Relaxed structures: LaZnAl2Si

In LaZnAl2Si, a fraction x of the Si atoms was replaced by Ge. Every composition used one cell of 10 atoms with 2 of these sites, and the atoms and the lattice relaxed.

LaZnAl2Si (Fmm2), relaxed in r2SCAN (our DFT code):
{"group": "Fmm2", "cell": {"a": 5.996, "b": 6.005, "c": 10.764}, "sites": [["Al", "8b", 0.25, 0.25, 0.2452], ["La", "4a", 0, 0, 0.9973], ["Si", "4a", 0, 0, 0.6038], ["Zn", "4a", 0, 0, 0.376]]}

LaZnAl2Si (Fmm2), relaxed in PBEsol (our DFT code):
{"group": "Fmm2", "cell": {"a": 5.935, "b": 5.946, "c": 10.732}, "sites": [["Al", "8b", 0.25, 0.25, 0.2453], ["La", "4a", 0, 0, 0.9976], ["Si", "4a", 0, 0, 0.6023], ["Zn", "4a", 0, 0, 0.3771]]}

LaZnAl2Si (Fmm2), relaxed in optB88-vdW (VASP):
{"group": "Fmm2", "cell": {"a": 6.022, "b": 6.033, "c": 10.815}, "sites": [["Al", "8b", 0.25, 0.25, 0.2454], ["La", "4a", 0, 0, 0.9967], ["Si", "4a", 0, 0, 0.6043], ["Zn", "4a", 0, 0, 0.3759]]}

LaZnAl2Si (Fmm2), relaxed in vdW-DF2 (VASP):
{"group": "Fmm2", "cell": {"a": 6.196, "b": 6.202, "c": 10.916}, "sites": [["Al", "8b", 0.25, 0.25, 0.2445], ["La", "4a", 0, 0, 0.9967], ["Si", "4a", 0, 0, 0.6077], ["Zn", "4a", 0, 0, 0.3742]]}

LaZnAl2Si (Fmm2), relaxed in r2SCAN+SOC (our DFT code):
{"group": "Fmm2", "cell": {"a": 5.994, "b": 6.004, "c": 10.766}, "sites": [["Al", "8b", 0.25, 0.25, 0.2452], ["La", "4a", 0, 0, 0.9973], ["Si", "4a", 0, 0, 0.6038], ["Zn", "4a", 0, 0, 0.3761]]}

LaZnAl2Si (Fmm2), relaxed in HISS (our DFT code):
{"group": "Fmm2", "cell": {"a": 5.983, "b": 5.994, "c": 10.787}, "sites": [["Al", "8b", 0.25, 0.25, 0.2447], ["La", "4a", 0, 0, 0.9975], ["Si", "4a", 0, 0, 0.6038], ["Zn", "4a", 0, 0, 0.3769]]}

LaZnAl2Si (Fmm2), relaxed in HSE06 (our DFT code):
{"group": "Fmm2", "cell": {"a": 5.992, "b": 6.005, "c": 10.824}, "sites": [["Al", "8b", 0.25, 0.25, 0.2446], ["La", "4a", 0, 0, 0.9975], ["Si", "4a", 0, 0, 0.6038], ["Zn", "4a", 0, 0, 0.377]]}

La2Zn2Al4SiGe (Amm2), relaxed in optB88-vdW (VASP):
{"group": "Amm2", "cell": {"a": 6.037, "b": 6.041, "c": 10.935}, "sites": [["Al", "8f", 0.2555, 0.246, 0.247], ["Ge", "2a", 0, 0, 0.6033], ["La", "2a", 0, 0, 0.9959], ["La", "2b", 0.5, 0, 0.4967], ["Si", "2b", 0.5, 0, 0.1027], ["Zn", "2a", 0, 0, 0.3719], ["Zn", "2b", 0.5, 0, 0.8765]]}

La2Zn2Al4SiGe (Amm2), relaxed in vdW-DF2 (VASP):
{"group": "Amm2", "cell": {"a": 6.213, "b": 6.209, "c": 11.121}, "sites": [["Al", "8f", 0.2599, 0.2413, 0.753], ["Ge", "2a", 0, 0, 0.393], ["La", "2a", 0, 0, 0.0048], ["La", "2b", 0.5, 0, 0.5025], ["Si", "2b", 0.5, 0, 0.8961], ["Zn", "2a", 0, 0, 0.6306], ["Zn", "2b", 0.5, 0, 0.1257]]}

La2Zn2Al4SiGe (Amm2), relaxed in r2SCAN+SOC (our DFT code):
{"group": "Amm2", "cell": {"a": 6.012, "b": 6.014, "c": 10.866}, "sites": [["Al", "8f", 0.256, 0.2451, 0.2468], ["Ge", "2a", 0, 0, 0.6035], ["La", "2a", 0, 0, 0.9965], ["La", "2b", 0.5, 0, 0.4974], ["Si", "2b", 0.5, 0, 0.102], ["Zn", "2a", 0, 0, 0.3723], ["Zn", "2b", 0.5, 0, 0.8763]]}

La2Zn2Al4SiGe (Amm2), relaxed in HISS (our DFT code):
{"group": "Amm2", "cell": {"a": 6.007, "b": 6.009, "c": 10.866}, "sites": [["Al", "8f", 0.2553, 0.2459, 0.2461], ["Ge", "2a", 0, 0, 0.6035], ["La", "2a", 0, 0, 0.9966], ["La", "2b", 0.5, 0, 0.4974], ["Si", "2b", 0.5, 0, 0.1025], ["Zn", "2a", 0, 0, 0.3735], ["Zn", "2b", 0.5, 0, 0.8772]]}

La2Zn2Al4SiGe (Amm2), relaxed in HSE06 (our DFT code):
{"group": "Amm2", "cell": {"a": 6.015, "b": 6.02, "c": 10.913}, "sites": [["Al", "8f", 0.2554, 0.2458, 0.2461], ["Ge", "2a", 0, 0, 0.6034], ["La", "2a", 0, 0, 0.9966], ["La", "2b", 0.5, 0, 0.4973], ["Si", "2b", 0.5, 0, 0.1023], ["Zn", "2a", 0, 0, 0.3736], ["Zn", "2b", 0.5, 0, 0.8774]]}

LaZnAl2Ge (Fmm2), relaxed in r2SCAN (our DFT code):
{"group": "Fmm2", "cell": {"a": 6.021, "b": 6.026, "c": 10.98}, "sites": [["Al", "8b", 0.25, 0.25, 0.2484], ["Ge", "4a", 0, 0, 0.6015], ["La", "4a", 0, 0, 0.9966], ["Zn", "4a", 0, 0, 0.3727]]}

LaZnAl2Ge (Fmm2), relaxed in PBEsol (our DFT code):
{"group": "Fmm2", "cell": {"a": 5.967, "b": 5.973, "c": 10.927}, "sites": [["Al", "8b", 0.25, 0.25, 0.2482], ["Ge", "4a", 0, 0, 0.6004], ["La", "4a", 0, 0, 0.9967], ["Zn", "4a", 0, 0, 0.3741]]}

LaZnAl2Ge (Fmm2), relaxed in HISS (our DFT code):
{"group": "Fmm2", "cell": {"a": 6.021, "b": 6.024, "c": 10.962}, "sites": [["Al", "8b", 0.25, 0.25, 0.2476], ["Ge", "4a", 0, 0, 0.602], ["La", "4a", 0, 0, 0.9965], ["Zn", "4a", 0, 0, 0.3739]]}

LaZnAl2Ge (Fmm2), relaxed in optB88-vdW (CP2K):
{"group": "Fmm2", "cell": {"a": 6.084, "b": 6.093, "c": 11.127}, "sites": [["Al", "8b", 0.25, 0.25, 0.2488], ["Ge", "4a", 0, 0, 0.6022], ["La", "4a", 0, 0, 0.9951], ["Zn", "4a", 0, 0, 0.3726]]}
